Relaxed structures from a DFT study of S substituting for Sc at the Σ5 (310)[001] symmetric tilt grain boundary in L12 Al3Sc

They can include metastable forms and reference structures, such as a clean host or a free molecule. Learned potentials proposed many of the starting structures, and made any amorphous part.

A slab (Al132SSc43), relaxed in r2SCAN with the first 24 atoms held:
176
Lattice="8.1732 0 0 4.0866 12.923 0 0 0 42.1" pbc="T T F"
Al 3.065 2.261 19.645
Al 7.152 2.261 19.645
Al 3.065 8.894 19.55
Al 7.152 8.894 19.55
Sc 5.108 10.706 20.662
Sc 9.195 10.706 20.662
Al 7.152 12.741 20.888
Al 11.238 12.741 20.888
Sc 5.108 3.992 20.997
Sc 9.195 3.992 20.997
Al 3.065 6.126 21.046
Al 7.152 6.126 21.046
Al 3.065 8.679 22.084
Al 7.152 8.679 22.084
Al 3.065 2.187 22.296
Al 7.152 2.187 22.296
Al 5.108 6.667 22.637
Al 9.195 6.667 22.637
Al 1.022 0.276 22.675
Al 5.108 0.276 22.675
Al 3.065 4.716 23.289
Al 7.152 4.716 23.289
Sc 7.152 11.261 23.374
Sc 11.238 11.261 23.374
S 5.623 10.396 5.347
Al 5.115 6.697 6.519
Al 9.177 6.668 6.481
Sc 7.117 8.924 6.505
Al 5.05 10.865 7.433
Al 5.135 4.281 7.514
Al 9.168 4.266 7.509
Al 9.211 10.773 7.666
Al 7.162 12.524 8.119
Al 11.229 12.523 8.115
Al 7.146 6.234 8.194
Al 3.065 6.263 8.156
Sc 1.035 1.613 8.608
Sc 5.103 1.637 8.626
Al 5.121 8.238 8.735
Al 9.159 8.211 8.712
Al 3.061 3.637 9.3
Al 7.156 3.616 9.349
Al 7.073 10.06 9.352
Al 11.301 10.088 9.368
Sc 5.099 5.617 10.14
Sc 9.201 5.623 10.136
Al 5.111 11.985 10.068
Al 9.185 12.023 10.076
Al 3.055 1.026 10.635
Al 7.163 1.014 10.625
Al 3.067 7.534 10.701
Al 7.145 7.53 10.714
Al 1.019 2.969 11.299
Al 5.112 2.969 11.3
Sc 9.194 9.438 11.392
Sc 5.104 9.428 11.456
Al 3.063 4.893 12.012
Al 7.153 4.897 12.015
Al 7.146 11.382 12.014
Al 11.241 11.381 11.994
Sc 1.018 0.395 12.637
Sc 5.113 0.388 12.614
Al 5.113 6.847 12.698
Al 9.194 6.856 12.69
Al 3.067 2.33 13.271
Al 7.153 2.331 13.27
Al 3.057 8.801 13.342
Al 7.157 8.79 13.34
Sc 5.108 4.261 13.966
Sc 9.198 4.261 13.968
Al 5.107 10.738 13.977
Al 9.196 10.735 13.963
Al 3.066 6.203 14.617
Al 7.153 6.202 14.621
Al 7.156 12.667 14.58
Al 11.235 12.669 14.579
Al 1.023 1.684 15.22
Al 5.109 1.683 15.217
Sc 5.109 8.148 15.282
Sc 9.197 8.145 15.283
Al 3.066 3.635 15.904
Al 7.153 3.634 15.902
Al 7.155 10.089 15.923
Al 11.238 10.089 15.925
Sc 5.109 12.04 16.533
Sc 9.195 12.04 16.535
Al 5.109 5.57 16.605
Al 9.196 5.569 16.606
Al 3.065 1.033 17.154
Al 7.151 1.033 17.156
Al 3.066 7.462 17.224
Al 7.152 7.461 17.224
Sc 1.023 2.968 17.767
Sc 5.109 2.969 17.768
Al 5.109 9.493 17.875
Al 9.195 9.493 17.874
Al 7.153 11.411 18.507
Al 11.239 11.412 18.507
Al 3.065 4.867 18.622
Al 7.152 4.868 18.62
Al 1.022 0.454 19.18
Al 5.109 0.454 19.178
Sc 5.109 6.909 19.225
Sc 9.195 6.911 19.225
Al 1.021 2.923 23.929
Al 5.107 2.923 23.929
Al 5.109 9.308 23.863
Al 9.196 9.308 23.864
Sc 3.065 7.354 24.644
Sc 7.151 7.354 24.644
Al 3.064 0.915 24.686
Al 7.151 0.915 24.686
Al 5.108 5.429 25.287
Al 9.194 5.429 25.287
Al 5.109 11.903 25.281
Al 9.196 11.904 25.281
Al 7.152 9.945 25.919
Al 11.239 9.945 25.919
Sc 3.063 3.515 25.958
Sc 7.15 3.515 25.958
Al 1.021 1.564 26.587
Al 5.107 1.564 26.587
Al 5.108 8.012 26.576
Al 9.195 8.012 26.576
Al 3.063 6.079 27.248
Al 7.15 6.079 27.248
Sc 7.152 12.541 27.221
Sc 11.238 12.541 27.221
Al 5.107 4.145 27.903
Al 9.194 4.146 27.903
Al 5.108 10.597 27.869
Al 9.194 10.597 27.869
Al 3.064 2.208 28.544
Al 7.15 2.208 28.545
Sc 3.065 8.654 28.533
Sc 7.151 8.654 28.533
Al 1.022 0.276 29.169
Al 5.109 0.276 29.169
Al 5.108 6.726 29.18
Al 9.194 6.726 29.18
Al 7.152 11.25 29.813
Al 11.239 11.249 29.813
Sc 3.064 4.79 29.867
Sc 7.151 4.79 29.867
Al 1.022 2.849 30.499
Al 5.109 2.849 30.499
Al 5.108 9.301 30.47
Al 9.194 9.301 30.47
Sc 3.065 0.907 31.114
Sc 7.152 0.907 31.115
Al 3.064 7.376 31.181
Al 7.151 7.376 31.181
Al 5.109 11.906 31.744
Al 9.195 11.906 31.744
Al 5.108 5.421 31.834
Al 9.195 5.421 31.834
Sc 7.152 9.973 32.369
Sc 11.239 9.973 32.369
Al 3.064 3.471 32.478
Al 7.151 3.471 32.478
Al 1.022 1.52 33.117
Al 5.108 1.52 33.117
Al 5.107 8.034 33.09
Al 9.194 8.034 33.09
Sc 3.064 6.075 33.779
Sc 7.151 6.075 33.779
Al 7.152 12.476 33.857
Al 11.238 12.476 33.857
Al 5.108 4.102 34.297
Al 9.195 4.101 34.297
Al 5.11 10.724 34.255
Al 9.197 10.724 34.255
Sc 3.064 2.187 35.085
Sc 7.151 2.187 35.085
Al 1.02 0.212 35.593
Al 5.106 0.212 35.593
